Relaxed surfaces of ScAlO3 (Pnma)

Miller indices refer to the conventional cell with roughly a = 5.2 Å, b = 7.2 Å, c = 4.9 Å. A slab's termination, or an adsorbate's site, needn't be the most stable one. Unless it was free, the lattice is the bulk crystal's, which may come from another functional.

A (121) slab (28 Al, 84 O and 28 Sc atoms), relaxed in r2SCAN with the first 50 atoms held:
140
Lattice="7.1815 0 0 -0.4166 10.1686 0 0 0 32.3071" pbc="T T F"
Sc 1.709 7.916 13.38
Sc 5.153 7.806 13.49
Al 0.417 0.059 13.611
Al 4.007 0.059 13.611
O 2.016 4.54 13.587
Al 0.208 5.143 13.611
Al 3.799 5.143 13.611
O 5.582 5.746 13.636
Sc 2.445 2.48 13.733
Sc 5.89 2.37 13.843
O 5.815 0.087 14.214
O 0.656 1.755 14.462
O 4.311 3.572 14.561
O 3.287 8.64 14.577
O 0.786 6.614 14.689
O 3.43 1.145 15.076
O -0.095 4.187 15.204
O 0.512 9.287 15.188
O 3.56 6.004 15.303
O 5.582 7.672 15.551
Sc 5.508 5.388 15.922
Sc 1.77 5.279 16.032
O 5.815 2.013 16.129
Al 0.417 2.616 16.154
Al 4.007 2.616 16.154
O 2.2 3.219 16.178
Al 0.208 7.7 16.154
Al 3.799 7.7 16.154
Sc 5.828 10.121 16.275
Sc 2.091 10.012 16.385
O 2.016 7.728 16.756
O 4.038 9.396 17.004
O 0.929 1.045 17.103
O -0.095 6.113 17.119
O 4.585 4.087 17.231
O 6.812 8.786 17.618
O 3.704 1.659 17.746
O 4.311 6.76 17.73
O 0.177 3.476 17.845
O 2.2 5.145 18.093
Sc 2.125 2.861 18.464
Sc 5.57 2.751 18.574
Al 0.625 0.088 18.696
Al 4.216 0.088 18.696
O 5.999 0.691 18.72
Al 0.417 5.173 18.696
Al 4.007 5.173 18.696
O 2.016 9.654 18.671
Sc 2.445 7.594 18.817
Sc 5.89 7.484 18.927
O 6.384 8.738 7.478
O 3.474 1.742 7.632
O 7.008 3.323 7.705
O 3.675 6.779 7.69
O 1.864 4.858 7.932
Sc 1.84 2.786 8.257
Sc 5.262 2.678 8.427
O 1.656 9.622 8.424
Sc 5.423 7.504 8.538
Al -0.242 10.014 8.54
Al 3.742 0.225 8.604
O 5.612 0.648 8.642
Al 0.132 4.932 8.56
Sc 2.077 7.614 8.636
Al 3.512 5.247 8.653
O 5.394 5.061 8.838
O 0.238 6.71 9.187
O 3.889 8.711 9.448
O 0.818 1.452 9.529
O 3.36 3.573 9.5
O 2.96 6.222 10.078
O 0.489 4.167 10.175
O 6.709 9.207 10.161
O 3.546 0.922 10.285
O 5.603 2.578 10.489
Sc 5.517 0.264 10.822
Sc 1.748 0.137 10.948
O 5.398 7.017 10.981
Al -0.016 7.628 11.022
Al 0.224 2.565 11.062
Al 3.812 2.599 11.08
Sc 5.831 4.976 11.148
Al 3.609 7.679 11.054
O 1.773 8.258 11.054
Sc 2.08 4.889 11.352
O 2.018 2.628 11.667
O 4.048 4.285 11.929
O 7.104 0.99 12.02
O 0.5 6.095 12.001
O 4.174 9.132 12.137
O 6.81 3.672 12.543
O 4.313 1.652 12.659
O 3.291 6.722 12.672
O -0.241 8.517 12.755
O 2.202 0.022 13.007
O 5.813 5.21 19.3
O 3.702 3.579 19.648
O 0.658 6.882 19.552
O 4.307 8.678 19.635
O 1.205 1.56 19.764
O 3.425 6.268 20.17
O 0.911 4.241 20.287
O -0.083 9.305 20.306
O 3.967 0.946 20.378
O 5.997 2.603 20.641
Sc 5.934 0.342 20.955
Sc 2.184 0.255 21.159
Al 4.203 2.632 21.227
Al 0.609 2.666 21.245
O 5.825 7.142 21.253
Al 3.989 7.721 21.253
Al 0.432 7.772 21.285
O 2.201 8.383 21.326
Sc 6.267 5.094 21.359
Sc 2.498 4.968 21.485
O 2.412 2.653 21.818
O 4.468 4.309 22.022
O 0.344 1.064 22.132
O 0.889 6.193 22.146
O 4.638 9.178 22.229
O 4.655 1.658 22.807
O 0.016 3.779 22.779
O 3.709 6.689 22.859
O 0.178 8.69 23.12
O 2.621 0.17 23.469
Al 0.701 0.299 23.747
O 2.403 4.583 23.665
Al 4.272 5.007 23.703
Sc 5.521 7.786 23.671
Al 4.087 10.153 23.654
Al 0.659 5.385 23.767
Sc 2.175 7.896 23.769
Sc 2.753 2.553 23.88
O 5.942 5.777 23.884
Sc 6.175 2.445 24.05
O 6.151 0.373 24.375
O 1.007 1.909 24.602
O 3.924 8.621 24.617
O 4.54 3.489 24.675
O 1.214 6.662 24.829
